Relaxed structures from a DFT study of AlH3(N(CH3)3) adsorbed on Al/Ni-terminated NiAl(110) precovered with 1.2 acac per nm²

They can include metastable forms and reference structures, such as a clean host or a free molecule. Learned potentials proposed many of the starting structures, and made any amorphous part.

A slab (Al57C13H26NNi56O4), relaxed in rev-vdW-DF2 with the first 56 atoms held:
157
Lattice="14.112 0 0 -4.704 11.6418 0 0 0 25" pbc="T T F"
Ni 0 0 6
Ni 7.056 0 6
Al 4.704 0.832 6
Al 11.76 0.832 6
Ni 2.352 1.663 6
Ni 9.408 1.663 6
Al 0 2.495 6
Al 7.056 2.495 6
Ni 4.704 3.326 6
Ni 11.76 3.326 6
Al 2.352 4.158 6
Al 9.408 4.158 6
Ni 0 4.989 6
Ni 7.056 4.989 6
Al -2.352 5.821 6
Al 4.704 5.821 6
Ni 2.352 6.652 6
Ni 9.408 6.652 6
Al 0 7.484 6
Al 7.056 7.484 6
Ni -2.352 8.316 6
Ni 4.704 8.316 6
Al 2.352 9.147 6
Al 9.408 9.147 6
Ni 0 9.979 6
Ni 7.056 9.979 6
Al -2.352 10.81 6
Al 4.704 10.81 6
Ni 3.528 0 8.037
Ni 10.584 0 8.037
Al 1.176 0.832 8.037
Al 8.232 0.832 8.037
Ni 5.88 1.663 8.037
Ni 12.936 1.663 8.037
Al 3.528 2.495 8.037
Al 10.584 2.495 8.037
Ni 1.176 3.326 8.037
Ni 8.232 3.326 8.037
Al -1.176 4.158 8.037
Al 5.88 4.158 8.037
Ni 3.528 4.989 8.037
Ni 10.584 4.989 8.037
Al 1.176 5.821 8.037
Al 8.232 5.821 8.037
Ni -1.176 6.652 8.037
Ni 5.88 6.652 8.037
Al 3.528 7.484 8.037
Al 10.584 7.484 8.037
Ni 1.176 8.316 8.037
Ni 8.232 8.316 8.037
Al -1.176 9.147 8.037
Al 5.88 9.147 8.037
Ni -3.528 9.979 8.037
Ni 3.528 9.979 8.037
Al 1.176 10.81 8.037
Al 8.232 10.81 8.037
Ni 7.058 0.008 10.041
Al 11.748 0.817 10.044
Al 7.052 2.489 10.033
Al 9.404 4.148 10.031
Ni 7.079 5.008 10.049
Al 11.761 5.812 10.036
Al 0.013 7.497 10.041
Al 7.06 7.489 10.035
Ni 4.71 8.32 10.025
Al 2.367 9.156 10.049
Ni 0.009 9.985 10.041
Ni 7.048 9.98 10.018
Al -2.344 10.806 10.048
Ni 9.401 11.626 10.008
Al 4.703 0.832 10.061
Ni 2.322 1.682 10.075
Ni 9.426 1.667 10.067
Al -0.012 2.488 10.054
Ni 11.763 3.312 10.135
Ni 4.7 3.36 10.073
Al 2.355 4.168 10.12
Al 4.706 5.825 10.068
Ni 2.364 6.633 10.106
Ni 9.395 6.652 10.101
Ni -2.37 8.303 10.052
Al 9.407 9.142 10.053
Al 4.697 10.807 10.057
Ni 0.004 4.958 10.157
Ni 12.894 1.605 11.931
Ni 8.258 3.306 11.925
Ni 10.547 4.983 11.899
Ni -1.217 6.681 11.912
Ni 5.937 6.678 11.941
Ni 8.22 8.302 11.937
Ni 5.926 1.656 11.986
Ni 1.206 8.379 11.97
Ni -3.528 9.951 11.954
Ni 3.545 9.992 11.998
Ni -1.183 11.603 11.994
Ni 5.883 11.619 11.965
Al 1.159 0.731 12.135
Al 3.593 2.409 12.082
Ni 1.148 3.183 12.073
Al 5.97 4.127 12.129
Al 3.56 7.528 12.146
Al 8.242 0.821 12.173
Ni 3.673 4.984 12.15
Al 1.098 5.966 12.192
Al -1.162 9.138 12.166
Al 5.893 9.144 12.201
Al 1.183 10.828 12.191
Al 8.228 10.78 12.189
Al 10.579 2.467 12.427
Al -1.211 4.181 12.371
Al 10.589 7.471 12.4
Al 8.241 5.79 12.455
H 0.856 3.038 13.578
H 3.794 5.159 13.706
Al 2.216 4.256 13.853
H 1.264 5.632 14.081
O -1.318 4.208 14.232
O 10.407 7.492 14.248
O 10.499 2.511 14.273
O 8.112 5.81 14.315
H -1.249 6.774 14.884
H -3.681 10.073 14.928
H 3.591 1.849 15.139
H 8.079 3.072 15.217
C 12.149 4.807 15.178
C 9.813 8.081 15.222
C 10.18 3.258 15.267
H 5.718 6.488 15.252
C 7.823 6.561 15.315
H 4.635 3.273 15.375
H 1.241 1.963 15.648
N 2.569 3.615 15.749
C 10.929 4.363 15.702
C -1.323 6.049 15.717
C -3.64 9.321 15.742
C 3.768 2.729 15.773
C 8.597 7.639 15.768
C 8.892 2.902 15.948
H -2.571 9.135 15.93
H -0.287 5.841 16.028
C 6.514 6.249 15.984
H 8.883 1.829 16.189
H 0.49 3.487 16.183
H 6.451 5.169 16.19
H 3.675 5.364 16.208
C 1.389 2.862 16.26
H 10.515 4.939 16.53
H -1.885 6.492 16.549
C 2.819 4.803 16.607
H 1.935 5.452 16.6
H 8.209 8.199 16.619
H 9.988 9.721 16.641
H 3.968 2.408 16.809
H 8.708 3.497 16.852
H 6.351 6.822 16.906
H 1.561 2.575 17.31
H 3.037 4.48 17.639

A slab (Al57C13H26NNi56O4), relaxed in rev-vdW-DF2 with the first 56 atoms held:
157
Lattice="14.112 0 0 -4.704 11.6418 0 0 0 25" pbc="T T F"
Ni 0 0 6
Ni 7.056 0 6
Al 4.704 0.832 6
Al 11.76 0.832 6
Ni 2.352 1.663 6
Ni 9.408 1.663 6
Al 0 2.495 6
Al 7.056 2.495 6
Ni 4.704 3.326 6
Ni 11.76 3.326 6
Al 2.352 4.158 6
Al 9.408 4.158 6
Ni 0 4.989 6
Ni 7.056 4.989 6
Al -2.352 5.821 6
Al 4.704 5.821 6
Ni 2.352 6.652 6
Ni 9.408 6.652 6
Al 0 7.484 6
Al 7.056 7.484 6
Ni -2.352 8.316 6
Ni 4.704 8.316 6
Al 2.352 9.147 6
Al 9.408 9.147 6
Ni 0 9.979 6
Ni 7.056 9.979 6
Al -2.352 10.81 6
Al 4.704 10.81 6
Ni 3.528 0 8.037
Ni 10.584 0 8.037
Al 1.176 0.832 8.037
Al 8.232 0.832 8.037
Ni 5.88 1.663 8.037
Ni 12.936 1.663 8.037
Al 3.528 2.495 8.037
Al 10.584 2.495 8.037
Ni 1.176 3.326 8.037
Ni 8.232 3.326 8.037
Al -1.176 4.158 8.037
Al 5.88 4.158 8.037
Ni 3.528 4.989 8.037
Ni 10.584 4.989 8.037
Al 1.176 5.821 8.037
Al 8.232 5.821 8.037
Ni -1.176 6.652 8.037
Ni 5.88 6.652 8.037
Al 3.528 7.484 8.037
Al 10.584 7.484 8.037
Ni 1.176 8.316 8.037
Ni 8.232 8.316 8.037
Al -1.176 9.147 8.037
Al 5.88 9.147 8.037
Ni -3.528 9.979 8.037
Ni 3.528 9.979 8.037
Al 1.176 10.81 8.037
Al 8.232 10.81 8.037
Ni 14.11 0 10.011
Al 11.751 0.819 10.049
Al 7.051 2.485 10.029
Al 9.401 4.149 10.037
Al -2.341 5.818 10.049
Ni 2.372 6.645 10.044
Al 0.021 7.49 10.035
Al 7.055 7.484 10.044
Ni 4.702 8.304 10.032
Ni 0.005 9.978 10.035
Ni 7.047 9.978 10.018
Al -2.346 10.81 10.04
Ni 2.354 11.64 10.033
Al 4.707 0.823 10.055
Ni 2.328 1.684 10.065
Ni 9.425 1.664 10.071
Al 0.01 2.505 10.09
Ni 4.703 3.349 10.059
Ni 11.771 3.314 10.143
Al 2.363 4.168 10.114
Ni 0.006 4.956 10.097
Ni 7.063 5.005 10.053
Al 4.685 5.804 10.103
Ni 9.399 6.656 10.106
Ni -2.364 8.307 10.059
Al 2.359 9.147 10.06
Al 9.411 9.15 10.058
Al 4.695 10.797 10.059
Ni 12.897 1.616 11.935
Ni 8.236 3.3 11.924
Ni 10.554 4.979 11.897
Ni -1.165 6.679 11.923
Ni 8.223 8.31 11.934
Ni 5.926 1.65 11.975
Ni 5.916 6.671 11.95
Ni 1.198 8.336 11.983
Ni -3.514 9.977 11.956
Ni 3.538 9.971 11.999
Ni -1.187 11.604 11.982
Ni 5.877 11.61 11.962
Al 1.161 0.775 12.131
Al 3.593 2.41 12.058
Al 5.937 4.129 12.138
Al 1.164 5.888 12.096
Al 8.236 0.806 12.169
Ni 1.21 3.282 12.159
Al 3.543 7.491 12.168
Al -1.155 9.141 12.167
Al 5.89 9.138 12.199
Al 1.181 10.812 12.184
Al 8.232 10.788 12.187
Ni 3.586 4.924 12.262
Al 10.574 2.467 12.416
Al -1.181 4.194 12.379
Al 8.237 5.791 12.436
Al 10.607 7.476 12.368
H 0.921 2.961 13.638
H 3.914 4.897 13.794
Al 2.243 4.192 14.144
O -1.399 4.165 14.212
O 10.432 7.481 14.209
O 10.433 2.482 14.252
O 8.128 5.817 14.291
H 3.365 1.155 14.7
H -1.254 6.708 14.926
H -3.612 10.054 14.911
H 4.723 2.271 14.985
H 8.03 3.024 15.245
C 12.104 4.751 15.187
H 1.548 5.221 15.162
C 9.855 8.069 15.196
C 10.134 3.207 15.271
H 5.751 6.415 15.311
C 7.862 6.554 15.308
C 3.807 1.852 15.426
H 1.175 1.649 15.563
N 2.848 2.942 15.735
C 10.893 4.293 15.726
C -1.345 5.97 15.745
C -3.579 9.296 15.72
C 8.645 7.63 15.754
H -2.513 9.092 15.905
C 8.853 2.837 15.96
H -0.314 5.73 16.046
C 6.581 6.22 16.016
H 8.847 1.758 16.175
H 6.563 5.143 16.244
C 1.604 2.35 16.291
H 4.373 4.28 16.332
H 4.061 1.301 16.35
H 0.876 3.149 16.489
H 10.498 4.845 16.579
H -1.902 6.408 16.583
H 8.274 8.18 16.618
H 10.057 9.698 16.623
C 3.461 3.835 16.75
H 8.684 3.408 16.881
H 6.428 6.801 16.934
H 2.757 4.636 17.004
H 1.831 1.813 17.229
H 3.718 3.255 17.653

A slab (Al57C13H26NNi56O4), relaxed in rev-vdW-DF2 with the first 56 atoms held:
157
Lattice="14.112 0 0 -4.704 11.6418 0 0 0 25" pbc="T T F"
Ni 0 0 6
Ni 7.056 0 6
Al 4.704 0.832 6
Al 11.76 0.832 6
Ni 2.352 1.663 6
Ni 9.408 1.663 6
Al 0 2.495 6
Al 7.056 2.495 6
Ni 4.704 3.326 6
Ni 11.76 3.326 6
Al 2.352 4.158 6
Al 9.408 4.158 6
Ni 0 4.989 6
Ni 7.056 4.989 6
Al -2.352 5.821 6
Al 4.704 5.821 6
Ni 2.352 6.652 6
Ni 9.408 6.652 6
Al 0 7.484 6
Al 7.056 7.484 6
Ni -2.352 8.316 6
Ni 4.704 8.316 6
Al 2.352 9.147 6
Al 9.408 9.147 6
Ni 0 9.979 6
Ni 7.056 9.979 6
Al -2.352 10.81 6
Al 4.704 10.81 6
Ni 3.528 0 8.037
Ni 10.584 0 8.037
Al 1.176 0.832 8.037
Al 8.232 0.832 8.037
Ni 5.88 1.663 8.037
Ni 12.936 1.663 8.037
Al 3.528 2.495 8.037
Al 10.584 2.495 8.037
Ni 1.176 3.326 8.037
Ni 8.232 3.326 8.037
Al -1.176 4.158 8.037
Al 5.88 4.158 8.037
Ni 3.528 4.989 8.037
Ni 10.584 4.989 8.037
Al 1.176 5.821 8.037
Al 8.232 5.821 8.037
Ni -1.176 6.652 8.037
Ni 5.88 6.652 8.037
Al 3.528 7.484 8.037
Al 10.584 7.484 8.037
Ni 1.176 8.316 8.037
Ni 8.232 8.316 8.037
Al -1.176 9.147 8.037
Al 5.88 9.147 8.037
Ni -3.528 9.979 8.037
Ni 3.528 9.979 8.037
Al 1.176 10.81 8.037
Al 8.232 10.81 8.037
Ni 14.109 0 10.01
Al 11.751 0.819 10.049
Al 7.052 2.485 10.031
Al 9.402 4.148 10.037
Al -2.341 5.817 10.05
Ni 2.373 6.644 10.043
Al 0.022 7.49 10.034
Al 7.055 7.483 10.044
Ni 4.703 8.304 10.032
Ni 0.006 9.977 10.034
Ni 7.047 9.978 10.018
Al -2.346 10.809 10.039
Ni 2.355 11.641 10.034
Al 4.708 0.823 10.054
Ni 2.329 1.683 10.065
Ni 9.425 1.664 10.071
Al 0.01 2.505 10.092
Ni 11.77 3.313 10.143
Ni 4.704 3.35 10.06
Al 2.363 4.167 10.114
Ni 0.006 4.955 10.098
Ni 7.064 5.005 10.053
Al 4.686 5.805 10.102
Ni 9.398 6.655 10.106
Ni -2.364 8.306 10.059
Al 2.36 9.146 10.06
Al 9.411 9.149 10.058
Al 4.696 10.797 10.059
Ni 12.895 1.616 11.936
Ni 8.239 3.302 11.926
Ni 10.552 4.978 11.898
Ni -1.163 6.679 11.921
Ni 8.224 8.309 11.935
Ni 5.925 1.648 11.977
Ni 5.918 6.67 11.951
Ni 1.199 8.335 11.983
Ni -3.513 9.977 11.955
Ni 3.538 9.97 11.999
Ni -1.188 11.602 11.977
Ni 5.878 11.611 11.963
Al 1.158 0.775 12.128
Al 3.595 2.409 12.058
Al 5.94 4.128 12.14
Al 1.166 5.887 12.096
Al 8.237 0.806 12.17
Ni 1.212 3.283 12.164
Al 3.543 7.49 12.167
Al -1.153 9.141 12.166
Al 5.891 9.137 12.199
Al 1.181 10.81 12.184
Al 8.232 10.788 12.187
Ni 3.59 4.921 12.255
Al 10.574 2.467 12.421
Al -1.181 4.193 12.378
Al 8.237 5.792 12.445
Al 10.608 7.475 12.365
H 0.937 2.956 13.648
H 3.932 4.882 13.781
Al 2.251 4.198 14.143
O -1.385 4.171 14.213
O 10.451 7.487 14.207
O 10.444 2.491 14.257
O 8.135 5.834 14.301
H 3.008 1.067 14.744
H 4.531 1.975 14.899
H -1.245 6.715 14.93
H -3.573 10.059 14.914
H 8.042 3.044 15.25
C 12.121 4.756 15.19
H 1.602 5.252 15.167
C 9.881 8.078 15.196
C 10.147 3.217 15.275
H 5.766 6.417 15.324
C 7.877 6.578 15.315
C 3.595 1.712 15.413
N 2.831 2.941 15.737
C 10.91 4.301 15.73
C -1.325 5.973 15.747
C -3.54 9.298 15.721
H 0.971 1.922 15.754
C 8.669 7.649 15.756
H -2.474 9.086 15.898
C 8.865 2.851 15.964
H -0.288 5.736 16.034
C 6.599 6.253 16.032
H 4.588 4.042 16.14
H 8.853 1.772 16.178
H 3.83 1.16 16.341
H 6.593 5.184 16.295
C 1.569 2.556 16.422
C 3.649 3.782 16.646
H 10.517 4.853 16.584
H -1.873 6.406 16.593
H 8.304 8.204 16.621
H 10.105 9.7 16.629
H 0.997 3.461 16.664
H 8.699 3.422 16.886
H 3.101 4.702 16.884
H 6.442 6.859 16.933
H 1.801 2.002 17.348
H 3.874 3.227 17.573

A slab (Al57C13H26NNi56O4), relaxed in rev-vdW-DF2 with the first 56 atoms held:
157
Lattice="14.112 0 0 -4.704 11.6418 0 0 0 25" pbc="T T F"
Ni 0 0 6
Ni 7.056 0 6
Al 4.704 0.832 6
Al 11.76 0.832 6
Ni 2.352 1.663 6
Ni 9.408 1.663 6
Al 0 2.495 6
Al 7.056 2.495 6
Ni 4.704 3.326 6
Ni 11.76 3.326 6
Al 2.352 4.158 6
Al 9.408 4.158 6
Ni 0 4.989 6
Ni 7.056 4.989 6
Al -2.352 5.821 6
Al 4.704 5.821 6
Ni 2.352 6.652 6
Ni 9.408 6.652 6
Al 0 7.484 6
Al 7.056 7.484 6
Ni -2.352 8.316 6
Ni 4.704 8.316 6
Al 2.352 9.147 6
Al 9.408 9.147 6
Ni 0 9.979 6
Ni 7.056 9.979 6
Al -2.352 10.81 6
Al 4.704 10.81 6
Ni 3.528 0 8.037
Ni 10.584 0 8.037
Al 1.176 0.832 8.037
Al 8.232 0.832 8.037
Ni 5.88 1.663 8.037
Ni 12.936 1.663 8.037
Al 3.528 2.495 8.037
Al 10.584 2.495 8.037
Ni 1.176 3.326 8.037
Ni 8.232 3.326 8.037
Al -1.176 4.158 8.037
Al 5.88 4.158 8.037
Ni 3.528 4.989 8.037
Ni 10.584 4.989 8.037
Al 1.176 5.821 8.037
Al 8.232 5.821 8.037
Ni -1.176 6.652 8.037
Ni 5.88 6.652 8.037
Al 3.528 7.484 8.037
Al 10.584 7.484 8.037
Ni 1.176 8.316 8.037
Ni 8.232 8.316 8.037
Al -1.176 9.147 8.037
Al 5.88 9.147 8.037
Ni -3.528 9.979 8.037
Ni 3.528 9.979 8.037
Al 1.176 10.81 8.037
Al 8.232 10.81 8.037
Ni 9.409 1.667 10.028
Al -0.005 2.485 10.047
Ni 4.717 3.299 10.03
Ni 11.758 3.308 10.018
Al 9.413 4.159 10.047
Al 4.709 5.816 10.031
Al 11.76 5.817 10.047
Al -0.007 7.481 10.027
Al 2.358 9.144 10.05
Al 9.404 9.142 10.047
Ni -0.023 10.003 10.041
Ni 7.066 9.989 10.025
Al 4.72 10.815 10.045
Ni -4.694 11.635 10.035
Ni 7.056 0.033 10.063
Al 4.706 0.833 10.127
Al 11.765 0.829 10.07
Ni 2.365 1.635 10.059
Al 7.037 2.485 10.095
Al 2.35 4.151 10.053
Ni 0.017 4.988 10.06
Ni 7.079 4.988 10.061
Ni 2.351 6.648 10.132
Al 7.06 7.484 10.051
Ni -2.379 8.308 10.058
Ni 4.691 8.311 10.059
Al -2.334 10.818 10.098
Ni 9.41 6.65 10.16
Ni 8.266 3.342 11.947
Ni 3.545 5.02 11.925
Ni 10.592 4.985 11.94
Ni -1.166 6.636 11.936
Ni 5.873 6.659 11.936
Ni 1.154 8.274 11.925
Ni 3.572 9.988 11.948
Ni 12.934 1.66 11.991
Ni 1.14 3.308 11.953
Ni 8.235 8.317 11.953
Ni -3.565 9.949 11.951
Ni 5.901 11.635 11.992
Al 3.488 2.571 12.105
Al 5.861 4.174 12.139
Al -1.17 9.1 12.126
Al 1.23 10.723 12.061
Al 1.153 0.833 12.16
Al 8.296 0.822 12.152
Ni 5.928 1.61 12.233
Al 10.591 2.501 12.196
Al -1.2 4.15 12.168
Al 5.908 9.146 12.169
Al 8.239 10.801 12.206
Ni -1.16 11.615 12.236
Al 1.157 5.802 12.435
Al 8.199 5.822 12.424
Al 3.531 7.514 12.43
Al 10.596 7.487 12.457
H 6.294 1.653 13.746
H -1.391 11.349 13.751
Al 4.65 0.92 14.175
O 1.258 5.776 14.288
O 8.325 5.824 14.273
O 10.691 7.413 14.305
O 3.53 7.484 14.287
H 0.703 9.428 14.822
H 2.268 10.278 14.776
H 8.243 3.234 14.945
H 1.274 3.189 14.987
H 6.01 6.791 15.087
H 4.004 1.962 15.222
C 1.911 5.182 15.228
C 8.929 5.202 15.225
H -1.01 6.7 15.208
C 3.903 6.708 15.246
C 10.984 6.638 15.286
C 1.381 10.078 15.394
C 3.16 5.609 15.704
C 10.181 5.575 15.732
N 0.699 11.352 15.74
C 1.269 3.953 15.79
C 8.226 3.99 15.756
C 5.239 7.019 15.849
H 7.237 0.758 15.876
H 7.166 4.218 15.945
C -1.808 6.907 15.947
H 0.211 4.15 16.021
H -1.18 10.419 16.027
H 5.318 8.097 16.054
H -1.735 7.975 16.201
H 1.693 9.557 16.317
C 6.352 0.566 16.497
H 3.594 5.03 16.519
H 10.564 4.991 16.569
C -0.475 11.042 16.595
H 5.865 1.52 16.741
H 1.79 3.557 16.669
H 8.699 3.575 16.655
H -1.644 6.298 16.845
H 5.444 6.441 16.759
H 3.73 0.334 16.881
H 6.661 0.056 17.425
H -0.148 10.498 17.498

A slab (Al57C13H26NNi56O4), relaxed in rev-vdW-DF2 with the first 56 atoms held:
157
Lattice="14.112 0 0 -4.704 11.6418 0 0 0 25" pbc="T T F"
Ni 0 0 6
Ni 7.056 0 6
Al 4.704 0.832 6
Al 11.76 0.832 6
Ni 2.352 1.663 6
Ni 9.408 1.663 6
Al 0 2.495 6
Al 7.056 2.495 6
Ni 4.704 3.326 6
Ni 11.76 3.326 6
Al 2.352 4.158 6
Al 9.408 4.158 6
Ni 0 4.989 6
Ni 7.056 4.989 6
Al -2.352 5.821 6
Al 4.704 5.821 6
Ni 2.352 6.652 6
Ni 9.408 6.652 6
Al 0 7.484 6
Al 7.056 7.484 6
Ni -2.352 8.316 6
Ni 4.704 8.316 6
Al 2.352 9.147 6
Al 9.408 9.147 6
Ni 0 9.979 6
Ni 7.056 9.979 6
Al -2.352 10.81 6
Al 4.704 10.81 6
Ni 3.528 0 8.037
Ni 10.584 0 8.037
Al 1.176 0.832 8.037
Al 8.232 0.832 8.037
Ni 5.88 1.663 8.037
Ni 12.936 1.663 8.037
Al 3.528 2.495 8.037
Al 10.584 2.495 8.037
Ni 1.176 3.326 8.037
Ni 8.232 3.326 8.037
Al -1.176 4.158 8.037
Al 5.88 4.158 8.037
Ni 3.528 4.989 8.037
Ni 10.584 4.989 8.037
Al 1.176 5.821 8.037
Al 8.232 5.821 8.037
Ni -1.176 6.652 8.037
Ni 5.88 6.652 8.037
Al 3.528 7.484 8.037
Al 10.584 7.484 8.037
Ni 1.176 8.316 8.037
Ni 8.232 8.316 8.037
Al -1.176 9.147 8.037
Al 5.88 9.147 8.037
Ni -3.528 9.979 8.037
Ni 3.528 9.979 8.037
Al 1.176 10.81 8.037
Al 8.232 10.81 8.037
Al 4.72 0.84 10.044
Ni 9.414 1.665 10.039
Al 7.076 2.506 10.04
Ni 11.752 3.326 10.037
Ni -0.013 4.994 10.01
Ni 7.063 4.992 10.036
Ni 9.403 6.646 10.039
Ni 2.361 6.653 10.014
Ni 4.712 8.314 10.038
Al 9.388 9.132 10.037
Ni 7.051 9.973 10.04
Ni -0.001 0.006 10.059
Al 11.752 0.824 10.055
Ni 2.349 1.673 10.128
Al -0.006 2.492 10.065
Ni 4.697 3.324 10.073
Al 2.358 4.164 10.056
Al 9.409 4.158 10.073
Al 4.715 5.826 10.059
Al 11.75 5.816 10.062
Al -0.005 7.48 10.059
Al 7.055 7.48 10.073
Ni -2.346 8.318 10.067
Al 2.358 9.148 10.064
Ni 0.005 9.971 10.127
Al -2.362 10.802 10.06
Al 4.712 10.814 10.057
Ni 2.353 11.63 10.065
Ni 3.555 0.011 11.891
Ni 5.923 1.681 11.922
Ni 1.184 3.348 11.937
Ni 1.176 8.298 11.947
Ni -3.578 9.941 11.925
Ni 12.904 1.656 11.96
Ni 8.23 3.321 11.993
Ni 3.54 5.009 11.96
Ni 10.59 4.981 11.998
Ni -1.179 6.638 11.966
Ni 5.875 6.653 11.998
Ni 8.235 8.309 11.992
Ni 3.553 9.977 11.962
Ni 5.882 11.638 11.991
Al 8.255 0.836 12.178
Al 10.581 2.494 12.198
Al -1.165 4.151 12.183
Al 5.9 4.17 12.173
Al 1.177 5.817 12.159
Al 8.233 5.816 12.197
Al 3.521 7.488 12.191
Al 10.573 7.46 12.178
Al 5.884 9.142 12.199
Al 8.213 10.797 12.178
Al 1.153 0.801 12.326
Al 3.555 2.501 12.401
Al -1.197 9.129 12.385
Al 1.207 10.809 12.388
O 1.375 0.958 14.132
O 3.704 2.567 14.229
O -1.226 9.335 14.211
O 1.152 10.864 14.218
H 13.069 1.754 14.944
H 1.157 6.889 15.026
H -3.636 9.993 15.044
C 1.047 1.621 15.19
C -1.529 10.097 15.208
H 6.373 1.575 15.336
C 0.622 11.377 15.272
C 3.185 2.916 15.356
H -1.25 6.998 15.388
H 1.125 5.168 15.535
H 4.163 4.785 15.582
C -0.333 1.407 15.721
C -0.665 11.064 15.737
C 1.927 2.507 15.825
C -2.869 9.854 15.828
H 13.581 0.332 15.85
H -1.248 5.29 15.933
C 1.243 6.202 15.887
C 6.184 0.717 16.008
H 7.165 0.263 16.217
C 4.014 3.863 16.172
H -2.946 8.806 16.155
H 5.017 3.438 16.328
C -1.142 6.333 16.261
H 2.23 6.32 16.352
H 0.347 8.593 16.465
H -1.01 11.599 16.621
H -0.515 1.95 16.656
H -3.073 10.52 16.675
H 1.586 2.937 16.767
H 5.729 1.067 16.942
N 0.193 6.51 16.888
H -1.92 6.554 17.005
H 3.558 4.11 17.138
C 0.365 7.915 17.333
H 1.33 8.011 17.85
H -0.09 3.866 17.922
H -0.44 8.177 18.031
Al 0.356 5.293 18.529
H 1.932 5.433 18.842
H -0.684 5.995 19.53
